Relaxed surfaces of Cu7Ag (Pmmm)

Miller indices refer to the conventional cell with roughly a = 2.7 Å, b = 3.5 Å, c = 10.7 Å. A slab's termination, or an adsorbate's site, needn't be the most stable one. Unless it was free, the lattice is the bulk crystal's, which may come from another functional.

A (001) slab with H added as an adsorbate (Ag4Cu28H), relaxed in RPBE with the first 16 atoms held:
33
Lattice="5.3782 3.6114 0 -5.3782 3.6114 0 0 0 23.7075" pbc="T T F"
Ag 0 0 5.96
Ag -2.689 3.611 5.96
Ag 0 3.611 5.96
Ag 2.689 3.611 5.96
Cu -1.345 1.806 7.516
Cu 1.345 1.806 7.516
Cu -1.345 5.417 7.516
Cu 1.345 5.417 7.516
Cu 0 0 8.796
Cu -2.689 3.611 8.796
Cu 0 3.611 8.796
Cu 2.689 3.611 8.796
Cu -1.345 1.806 10.1
Cu 1.345 1.806 10.1
Cu -1.345 5.417 10.1
Cu 1.345 5.417 10.1
Cu -2.687 3.611 11.424
Cu -0.012 3.611 11.394
Cu 2.701 3.611 11.394
Cu 5.376 3.611 11.424
Cu -1.345 1.806 12.695
Cu 1.345 1.822 12.651
Cu -1.345 5.417 12.695
Cu 1.345 5.401 12.651
Cu 0.004 3.611 14.036
Cu 2.685 3.611 14.036
Cu -5.376 3.611 14.067
Cu -2.692 3.611 14.067
Cu -1.345 1.806 15.211
Cu 1.345 1.83 15.204
Cu -1.345 5.417 15.211
Cu 1.345 5.393 15.204
H -4.034 3.611 15.361

A (001) slab with S added as an adsorbate (Ag4Cu28S), relaxed in RPBE with the first 16 atoms held:
33
Lattice="5.3782 3.6114 0 -5.3782 3.6114 0 0 0 23.7075" pbc="T T F"
Ag 0 0 5.96
Ag -2.689 3.611 5.96
Ag 0 3.611 5.96
Ag 2.689 3.611 5.96
Cu -1.345 1.806 7.516
Cu 1.345 1.806 7.516
Cu -1.345 5.417 7.516
Cu 1.345 5.417 7.516
Cu 0 0 8.796
Cu -2.689 3.611 8.796
Cu 0 3.611 8.796
Cu 2.689 3.611 8.796
Cu -1.345 1.806 10.1
Cu 1.345 1.806 10.1
Cu -1.345 5.417 10.1
Cu 1.345 5.417 10.1
Cu 0 0 11.415
Cu -2.677 3.611 11.392
Cu 0 3.611 11.393
Cu 2.677 3.611 11.392
Cu -1.364 1.801 12.686
Cu 1.364 1.801 12.686
Cu -1.364 5.422 12.686
Cu 1.364 5.422 12.686
Cu 0 3.611 13.874
Cu 0 0 14.083
Cu -2.812 3.611 14.057
Cu 2.812 3.611 14.057
Cu -1.36 1.906 15.269
Cu 1.36 1.906 15.269
Cu -1.36 5.317 15.269
Cu 1.36 5.317 15.269
S 0 3.611 16.264

A (001) slab with S added as an adsorbate (Ag4Cu28S), relaxed in RPBE with the first 16 atoms held:
33
Lattice="5.3782 3.6114 0 -5.3782 3.6114 0 0 0 23.7075" pbc="T T F"
Ag 0 0 5.96
Ag -2.689 3.611 5.96
Ag 0 3.611 5.96
Ag 2.689 3.611 5.96
Cu -1.345 1.806 7.516
Cu 1.345 1.806 7.516
Cu -1.345 5.417 7.516
Cu 1.345 5.417 7.516
Cu 0 0 8.796
Cu -2.689 3.611 8.796
Cu 0 3.611 8.796
Cu 2.689 3.611 8.796
Cu -1.345 1.806 10.1
Cu 1.345 1.806 10.1
Cu -1.345 5.417 10.1
Cu 1.345 5.417 10.1
Cu -2.685 3.611 11.424
Cu 0 3.611 11.385
Cu 2.689 3.611 11.385
Cu 5.374 3.611 11.424
Cu -1.345 1.806 12.676
Cu 1.345 1.803 12.68
Cu -1.345 5.417 12.676
Cu 1.345 5.42 12.68
Cu -0.039 3.611 13.962
Cu 2.728 3.611 13.962
Cu -5.361 3.611 14.096
Cu -2.706 3.611 14.096
Cu -1.345 1.806 15.206
Cu -1.345 5.417 15.206
Cu 1.345 2.056 15.287
Cu 1.345 5.167 15.287
S -4.034 3.611 16.186

A (001) slab with N added as an adsorbate (Ag4Cu28N), relaxed in RPBE with the first 20 atoms held:
33
Lattice="5.3782 3.6114 0 -5.3782 3.6114 0 0 0 23.7075" pbc="T T F"
Ag 0 0 5.959
Ag -2.689 3.611 5.959
Ag 0 3.611 5.959
Ag 2.689 3.611 5.959
Cu -1.345 1.806 7.516
Cu 1.345 1.806 7.516
Cu -1.345 5.417 7.516
Cu 1.345 5.417 7.516
Cu 0 0 8.796
Cu -2.689 3.611 8.796
Cu 0 3.611 8.796
Cu 2.689 3.611 8.796
Cu -1.345 1.806 10.1
Cu 1.345 1.806 10.1
Cu -1.345 5.417 10.1
Cu 1.345 5.417 10.1
Cu 0 0 11.393
Cu -2.689 3.611 11.393
Cu 0 3.611 11.393
Cu 2.689 3.611 11.393
Cu -1.366 1.827 12.7
Cu 1.367 1.827 12.7
Cu -1.366 5.397 12.7
Cu 1.367 5.396 12.7
Cu -5.377 3.612 13.762
Cu -2.479 3.612 14.095
Cu 2.481 3.612 14.095
Cu 0.001 3.612 14.169
Cu -1.327 1.505 15.301
Cu 1.33 1.505 15.301
Cu -1.327 5.719 15.301
Cu 1.33 5.718 15.301
N 0.002 0 15.708

A (001) slab with N added as an adsorbate (Ag4Cu28N), relaxed in RPBE with the first 20 atoms held:
33
Lattice="5.3782 3.6114 0 -5.3782 3.6114 0 0 0 23.7075" pbc="T T F"
Ag 0 0 5.959
Ag -2.689 3.611 5.959
Ag 0 3.611 5.959
Ag 2.689 3.611 5.959
Cu -1.345 1.806 7.516
Cu 1.345 1.806 7.516
Cu -1.345 5.417 7.516
Cu 1.345 5.417 7.516
Cu 0 0 8.796
Cu -2.689 3.611 8.796
Cu 0 3.611 8.796
Cu 2.689 3.611 8.796
Cu -1.345 1.806 10.1
Cu 1.345 1.806 10.1
Cu -1.345 5.417 10.1
Cu 1.345 5.417 10.1
Cu 0 0 11.393
Cu -2.689 3.611 11.393
Cu 0 3.611 11.393
Cu 2.689 3.611 11.393
Cu -1.345 1.806 12.666
Cu 1.345 1.811 12.663
Cu -1.345 5.417 12.666
Cu 1.345 5.412 12.663
Cu 0.014 3.611 14.021
Cu 2.676 3.611 14.021
Cu -2.656 3.611 14.051
Cu 5.346 3.611 14.051
Cu -1.345 1.806 15.196
Cu -1.345 5.417 15.196
Cu 1.345 1.891 15.302
Cu 1.345 5.332 15.302
N -4.034 3.611 15.449

A (110) slab with N added as an adsorbate (Ag8Cu56N), relaxed in RPBE with the first 32 atoms held:
65
Lattice="9.0053 0 0 0 10.8865 0 0 0 20.8706" pbc="T T F"
Ag 4.48 5.443 5.724
Ag 8.983 5.443 5.724
Cu 4.39 0 6.043
Cu 8.893 0 6.043
Cu 2.143 1.296 6.044
Cu 6.646 1.296 6.044
Cu 4.401 2.602 6.029
Cu 8.904 2.602 6.029
Cu 2.164 3.864 5.988
Cu 6.666 3.864 5.988
Cu 2.164 7.022 5.988
Cu 6.666 7.022 5.988
Cu 4.401 8.285 6.029
Cu 8.904 8.285 6.029
Cu 2.143 9.59 6.044
Cu 6.646 9.59 6.044
Cu 2.865 0 8.141
Cu 7.367 0 8.141
Cu 0.614 1.311 8.139
Cu 5.117 1.311 8.139
Cu 2.871 2.627 8.138
Cu 7.374 2.627 8.138
Cu 0.623 3.924 8.096
Cu 5.125 3.924 8.096
Ag 2.905 5.443 8.064
Ag 7.408 5.443 8.064
Cu 0.623 6.963 8.096
Cu 5.125 6.963 8.096
Cu 2.871 8.259 8.138
Cu 7.374 8.259 8.138
Cu 0.614 9.576 8.139
Cu 5.117 9.576 8.139
Cu 1.346 0.012 10.249
Cu 5.835 0.006 10.219
Cu 3.585 1.325 10.246
Cu 8.106 1.311 10.219
Cu 1.343 2.633 10.244
Cu 5.82 2.625 10.242
Cu 1.326 8.256 10.215
Cu 5.823 8.262 10.22
Cu 3.578 9.58 10.225
Cu 8.087 9.577 10.217
Cu 3.574 3.923 10.285
Cu 8.082 3.92 10.258
Ag 1.283 5.437 10.303
Ag 5.791 5.44 10.3
Cu 3.565 6.951 10.27
Cu 8.068 6.969 10.258
Cu 6.585 1.289 12.301
Cu 8.786 2.604 12.318
Cu 4.283 8.282 12.327
Cu 8.791 8.284 12.316
Cu 2.048 9.562 12.299
Cu 6.56 9.59 12.307
Cu 4.337 10.85 12.298
Cu 8.809 10.868 12.305
Cu 2.031 1.243 12.428
Cu 4.365 2.595 12.427
Cu 6.557 3.861 12.354
Cu 2.019 7.009 12.361
Cu 6.516 7.04 12.363
Cu 1.97 4.007 12.468
Ag 4.248 5.495 12.641
Ag 8.677 5.484 12.611
N 2.784 2.64 13.393

A (110) slab with N added as an adsorbate (Ag8Cu56N), relaxed in RPBE with the first 32 atoms held:
65
Lattice="9.0053 0 0 0 10.8865 0 0 0 20.8706" pbc="T T F"
Ag 4.48 5.443 5.724
Ag 8.983 5.443 5.724
Cu 4.39 0 6.043
Cu 8.893 0 6.043
Cu 2.143 1.296 6.044
Cu 6.646 1.296 6.044
Cu 4.401 2.602 6.029
Cu 8.904 2.602 6.029
Cu 2.164 3.864 5.988
Cu 6.666 3.864 5.988
Cu 2.164 7.022 5.988
Cu 6.666 7.022 5.988
Cu 4.401 8.285 6.029
Cu 8.904 8.285 6.029
Cu 2.143 9.59 6.044
Cu 6.646 9.59 6.044
Cu 2.865 0 8.141
Cu 7.367 0 8.141
Cu 0.614 1.311 8.139
Cu 5.117 1.311 8.139
Cu 2.871 2.627 8.138
Cu 7.374 2.627 8.138
Cu 0.623 3.924 8.096
Cu 5.125 3.924 8.096
Ag 2.905 5.443 8.064
Ag 7.408 5.443 8.064
Cu 0.623 6.963 8.096
Cu 5.125 6.963 8.096
Cu 2.871 8.259 8.138
Cu 7.374 8.259 8.138
Cu 0.614 9.576 8.139
Cu 5.117 9.576 8.139
Cu 1.349 0 10.245
Cu 5.828 0 10.242
Cu 3.584 1.303 10.244
Cu 8.101 1.307 10.222
Cu 1.332 2.623 10.249
Cu 5.823 2.623 10.224
Cu 1.332 8.263 10.249
Cu 5.823 8.263 10.224
Cu 3.584 9.584 10.244
Cu 8.101 9.579 10.222
Cu 3.559 3.922 10.265
Cu 8.063 3.922 10.257
Ag 1.262 5.443 10.27
Ag 5.781 5.443 10.295
Cu 3.559 6.965 10.265
Cu 8.063 6.965 10.257
Cu 8.793 0 12.315
Cu 6.58 1.304 12.305
Cu 4.315 2.647 12.315
Cu 8.791 2.632 12.318
Cu 4.315 8.24 12.315
Cu 8.791 8.254 12.318
Cu 6.58 9.583 12.305
Cu 4.373 0 12.425
Cu 2.02 1.385 12.415
Cu 2.02 3.935 12.357
Cu 6.532 3.868 12.367
Cu 2.02 6.951 12.357
Cu 6.532 7.018 12.367
Cu 2.02 9.502 12.415
Ag 4.229 5.443 12.642
Ag 8.698 5.443 12.622
N 2.78 0 13.38

A (110) slab with N added as an adsorbate (Ag8Cu56N), relaxed in RPBE with the first 32 atoms held:
65
Lattice="9.0053 0 0 0 10.8865 0 0 0 20.8706" pbc="T T F"
Ag 4.48 5.443 5.724
Ag 8.983 5.443 5.724
Cu 4.39 0 6.043
Cu 8.893 0 6.043
Cu 2.143 1.296 6.044
Cu 6.646 1.296 6.044
Cu 4.401 2.602 6.029
Cu 8.904 2.602 6.029
Cu 2.164 3.864 5.988
Cu 6.666 3.864 5.988
Cu 2.164 7.022 5.988
Cu 6.666 7.022 5.988
Cu 4.401 8.285 6.029
Cu 8.904 8.285 6.029
Cu 2.143 9.59 6.044
Cu 6.646 9.59 6.044
Cu 2.865 0 8.141
Cu 7.367 0 8.141
Cu 0.614 1.311 8.139
Cu 5.117 1.311 8.139
Cu 2.871 2.627 8.138
Cu 7.374 2.627 8.138
Cu 0.623 3.924 8.096
Cu 5.125 3.924 8.096
Ag 2.905 5.443 8.064
Ag 7.408 5.443 8.064
Cu 0.623 6.963 8.096
Cu 5.125 6.963 8.096
Cu 2.871 8.259 8.138
Cu 7.374 8.259 8.138
Cu 0.614 9.576 8.139
Cu 5.117 9.576 8.139
Cu 3.583 1.326 10.229
Cu 8.12 1.277 10.222
Cu 1.339 2.641 10.228
Cu 5.812 2.593 10.218
Cu 3.532 3.974 10.249
Cu 5.813 8.242 10.218
Cu 1.341 8.265 10.233
Cu 8.096 9.57 10.219
Cu 1.37 10.875 10.206
Cu 5.851 10.879 10.229
Cu 8.052 3.868 10.292
Ag 1.228 5.481 10.267
Cu 3.586 6.947 10.274
Cu 8.042 6.978 10.267
Cu 3.622 9.615 10.266
Ag 5.823 5.369 10.376
Cu 2.006 1.287 12.299
Cu 8.833 2.563 12.331
Cu 8.821 8.223 12.326
Cu 4.311 8.327 12.334
Cu 6.6 9.497 12.288
Cu 2.142 9.587 12.322
Cu 8.933 10.766 12.299
Cu 6.83 1.067 12.386
Cu 3.976 2.79 12.381
Cu 1.882 4.012 12.356
Cu 2.008 7 12.362
Cu 6.483 7.028 12.384
Cu 4.419 0.202 12.454
Cu 6.399 3.543 12.552
Ag 8.522 5.355 12.573
Ag 4.186 5.511 12.655
N 5.371 1.879 13.16

A (001) slab with H added as an adsorbate (Ag4Cu28H), relaxed in r2SCAN with the first 20 atoms held:
33
Lattice="5.2672 3.4791 0 -5.2672 3.4791 0 0 0 23.5096" pbc="T T F"
Ag 0 0 5.974
Ag -2.634 3.479 5.974
Ag 0 3.479 5.974
Ag 2.634 3.479 5.974
Cu -1.317 1.74 7.496
Cu 1.317 1.74 7.496
Cu -1.317 5.219 7.496
Cu 1.317 5.219 7.496
Cu 0 0 8.744
Cu -2.634 3.479 8.744
Cu 0 3.479 8.744
Cu 2.634 3.479 8.744
Cu -1.317 1.74 10.019
Cu 1.317 1.74 10.019
Cu -1.317 5.219 10.019
Cu 1.317 5.219 10.019
Cu 0 0 11.283
Cu -2.634 3.479 11.283
Cu 0 3.479 11.283
Cu 2.634 3.479 11.283
Cu -1.317 1.74 12.544
Cu 1.317 1.747 12.511
Cu -1.317 5.219 12.544
Cu 1.317 5.211 12.511
Cu 0.001 3.479 13.847
Cu 2.633 3.479 13.847
Cu -5.262 3.479 13.873
Cu -2.639 3.479 13.873
Cu -1.317 1.74 14.992
Cu 1.317 1.77 14.997
Cu -1.317 5.219 14.992
Cu 1.317 5.189 14.997
H -3.95 3.479 15.192

A (001) slab with S added as an adsorbate (Ag4Cu28S), relaxed in r2SCAN with the first 20 atoms held:
33
Lattice="5.2672 3.4791 0 -5.2672 3.4791 0 0 0 23.5096" pbc="T T F"
Ag 0 0 5.974
Ag -2.634 3.479 5.974
Ag 0 3.479 5.974
Ag 2.634 3.479 5.974
Cu -1.317 1.74 7.496
Cu 1.317 1.74 7.496
Cu -1.317 5.219 7.496
Cu 1.317 5.219 7.496
Cu 0 0 8.744
Cu -2.634 3.479 8.744
Cu 0 3.479 8.744
Cu 2.634 3.479 8.744
Cu -1.317 1.74 10.019
Cu 1.317 1.74 10.019
Cu -1.317 5.219 10.019
Cu 1.317 5.219 10.019
Cu 0 0 11.283
Cu -2.634 3.479 11.283
Cu 0 3.479 11.283
Cu 2.634 3.479 11.283
Cu -1.334 1.736 12.545
Cu 1.334 1.736 12.545
Cu -1.334 5.222 12.545
Cu 1.334 5.222 12.545
Cu 0 3.479 13.715
Cu 0 0 13.891
Cu -2.736 3.479 13.878
Cu 2.736 3.479 13.878
Cu -1.331 1.816 15.068
Cu 1.331 1.816 15.068
Cu -1.331 5.143 15.068
Cu 1.331 5.143 15.068
S 0 3.479 16.071

A (001) slab with S added as an adsorbate (Ag4Cu28S), relaxed in r2SCAN with the first 20 atoms held:
33
Lattice="5.2672 3.4791 0 -5.2672 3.4791 0 0 0 23.5096" pbc="T T F"
Ag 0 0 5.974
Ag -2.634 3.479 5.974
Ag 0 3.479 5.974
Ag 2.634 3.479 5.974
Cu -1.317 1.74 7.496
Cu 1.317 1.74 7.496
Cu -1.317 5.219 7.496
Cu 1.317 5.219 7.496
Cu 0 0 8.744
Cu -2.634 3.479 8.744
Cu 0 3.479 8.744
Cu 2.634 3.479 8.744
Cu -1.317 1.74 10.019
Cu 1.317 1.74 10.019
Cu -1.317 5.219 10.019
Cu 1.317 5.219 10.019
Cu 0 0 11.283
Cu -2.634 3.479 11.283
Cu 0 3.479 11.283
Cu 2.634 3.479 11.283
Cu -1.317 1.74 12.534
Cu 1.317 1.729 12.542
Cu -1.317 5.219 12.534
Cu 1.317 5.229 12.542
Cu -0.048 3.479 13.785
Cu 2.682 3.479 13.785
Cu -5.248 3.479 13.914
Cu -2.653 3.479 13.914
Cu -1.317 1.74 15.015
Cu -1.317 5.219 15.015
Cu 1.317 2.01 15.099
Cu 1.317 4.948 15.099
S -3.95 3.479 15.986
